Relaxed structures: P42/mnm CrO2(101) on Fm-3m VH2(111)

2 cells of CrO2(101) on 6 of VH2(111), with [10-1] along [1-21]; the film is strained by +0.7% and −3.0% in the plane and +1.3% along its normal. The learned potential PET-MAD placed the film on the substrate, for up to three pairs of terminations. DFT then relaxed up to 6 Å on each side of the interface, with the rest of the substrate held and the rest of the film rigid, and the same atoms of each slab alone.

The interface (20 Cr, 48 H, 40 O and 24 V atoms), relaxed in r2SCAN+rVV10:
132
Lattice="0 5.1216 0 -8.8708 0 0 0 0 34.56" pbc="T T F"
H -5.914 1.697 6.787
H -2.957 1.697 6.787
H 0 1.697 6.787
H -7.392 4.258 6.787
H -4.435 4.258 6.787
H -1.478 4.258 6.787
V -7.391 2.552 7.555
V -4.434 2.552 7.555
V -1.477 2.552 7.555
V -8.87 5.113 7.555
V -5.913 5.113 7.555
V -2.956 5.113 7.555
H -7.394 0.845 8.081
H -4.437 0.845 8.081
H -1.48 0.845 8.081
H -5.915 3.406 8.081
H -2.958 3.406 8.081
H -0.001 3.406 8.081
H -7.394 2.558 9.295
H -4.437 2.558 9.295
H -1.48 2.558 9.295
H -5.916 5.119 9.295
H -2.959 5.119 9.295
H -0.002 5.119 9.295
V -7.395 0.853 9.903
V -4.438 0.853 9.903
V -1.481 0.853 9.903
V -5.916 3.413 9.903
V -2.959 3.413 9.903
V -0.003 3.413 9.903
H -5.916 1.705 10.494
H -2.96 1.705 10.494
H -0.003 1.705 10.494
H -7.395 4.265 10.494
H -4.438 4.265 10.494
H -1.481 4.265 10.494
H -7.394 0.841 11.741
H -4.411 0.847 11.718
H -1.506 0.839 11.716
H -5.901 3.407 11.741
H -2.954 3.408 11.726
H -0.019 3.409 11.706
V -2.946 1.707 12.338
V -0.039 1.698 12.331
V -7.417 4.239 12.345
V -1.473 4.268 12.333
V -5.885 1.693 12.381
V -4.419 4.275 12.371
H -2.942 0.007 12.981
H -7.417 2.543 12.977
H -4.407 2.568 13.044
H -1.493 2.579 12.999
H -5.913 5.111 13.044
H -0.021 5.12 13
H -2.991 1.631 14.153
H -0.114 1.784 14.222
H -7.396 4.158 14.168
H -1.409 4.361 14.203
H -7.391 0.914 14.324
H -5.881 1.849 14.269
H -4.499 4.375 14.252
H -2.996 3.501 14.4
V -8.757 0.021 14.885
V -2.921 0.045 14.912
V -7.462 2.579 14.911
V -4.358 2.551 14.942
V -1.623 2.605 14.882
V -6.054 5.085 14.953
H -1.289 0.915 15.651
H -0.24 3.486 15.674
H -5.071 1.083 15.946
H -5.287 3.649 15.978
O -2.918 2.47 16.422
O -7.482 5.05 16.431
O -7.223 2.47 16.672
O -3.155 5.023 16.683
Cr -6.268 1.071 17.533
Cr -1.904 1.088 17.515
Cr -4.112 3.631 17.53
Cr -8.488 3.654 17.516
O -4.938 2.103 18.223
O -0.542 2.167 18.161
O -5.447 4.663 18.22
O -0.972 4.728 18.169
O -7.204 0.944 19.127
O -3.177 3.503 19.127
O -2.733 0.961 19.164
O -7.649 3.519 19.161
Cr -8.537 2.022 19.907
Cr -4.082 2.028 19.931
Cr -6.303 4.588 19.93
Cr -1.848 4.583 19.909
O -4.952 0.523 20.65
O -0.509 0.508 20.644
O -5.435 3.081 20.649
O -1.007 3.066 20.643
O -7.654 1.939 21.588
O -3.22 1.943 21.608
O -7.162 4.506 21.608
O -2.728 4.502 21.591
Cr -8.519 0.431 22.346
Cr -4.083 0.431 22.346
Cr -6.301 2.992 22.346
Cr -1.866 2.992 22.346
O -5.426 1.509 23.091
O -0.99 1.509 23.091
O -4.959 4.07 23.091
O -0.523 4.07 23.091
O -7.643 0.355 24.064
O -3.208 0.355 24.064
O -7.177 2.916 24.064
O -2.741 2.916 24.064
Cr -6.301 1.433 24.809
Cr -1.866 1.433 24.809
Cr -8.519 3.994 24.809
Cr -4.083 3.994 24.809
O -4.959 2.511 25.554
O -0.523 2.511 25.554
O -5.426 5.072 25.554
O -0.99 5.072 25.554
O -7.177 1.357 26.526
O -2.741 1.357 26.526
O -7.643 3.918 26.526
O -3.208 3.918 26.526
Cr -8.519 2.435 27.271
Cr -4.083 2.435 27.271
Cr -6.301 4.996 27.271
Cr -1.866 4.996 27.271
O -4.959 0.953 28.017
O -0.523 0.953 28.017
O -5.426 3.514 28.017
O -0.99 3.514 28.017

The strained slab of P42/mnm CrO2(101) alone (20 Cr and 40 O atoms), relaxed in r2SCAN+rVV10:
60
Lattice="0 5.1216 0 -8.8708 0 0 0 0 25.6" pbc="T T F"
O -7.599 0.043 7.25
O -3.164 0.043 7.25
O -7.182 2.607 7.252
O -2.747 2.607 7.252
Cr -6.44 1.163 8.008
Cr -2.005 1.163 8.008
Cr -8.344 3.724 8.008
Cr -3.909 3.724 8.008
O -4.933 2.149 8.616
O -0.498 2.149 8.616
O -5.417 4.709 8.616
O -0.982 4.709 8.616
O -7.13 1.046 9.661
O -2.695 1.046 9.661
O -7.653 3.606 9.66
O -3.217 3.606 9.66
Cr -8.546 2.081 10.361
Cr -4.111 2.081 10.361
Cr -6.238 4.642 10.361
Cr -1.803 4.642 10.361
O -4.907 0.549 11.095
O -0.472 0.549 11.095
O -5.442 3.109 11.094
O -1.007 3.109 11.094
O -7.654 2.008 12.063
O -3.219 2.008 12.063
O -7.13 4.569 12.063
O -2.694 4.569 12.063
Cr -8.501 0.482 12.8
Cr -4.066 0.482 12.8
Cr -6.283 3.042 12.8
Cr -1.848 3.042 12.8
O -5.408 1.56 13.545
O -0.972 1.56 13.545
O -4.941 4.121 13.545
O -0.506 4.121 13.545
O -7.626 0.406 14.517
O -3.19 0.406 14.517
O -7.159 2.966 14.517
O -2.723 2.966 14.517
Cr -6.283 1.484 15.263
Cr -1.848 1.484 15.263
Cr -8.501 4.045 15.263
Cr -4.066 4.045 15.263
O -5.408 0.002 16.008
O -0.972 0.002 16.008
O -4.941 2.562 16.008
O -0.506 2.562 16.008
O -7.159 1.408 16.98
O -2.723 1.408 16.98
O -7.626 3.969 16.98
O -3.19 3.969 16.98
Cr -8.501 2.486 17.725
Cr -4.066 2.486 17.725
Cr -6.283 5.047 17.725
Cr -1.848 5.047 17.725
O -4.941 1.004 18.47
O -0.506 1.004 18.47
O -5.408 3.565 18.47
O -0.972 3.565 18.47
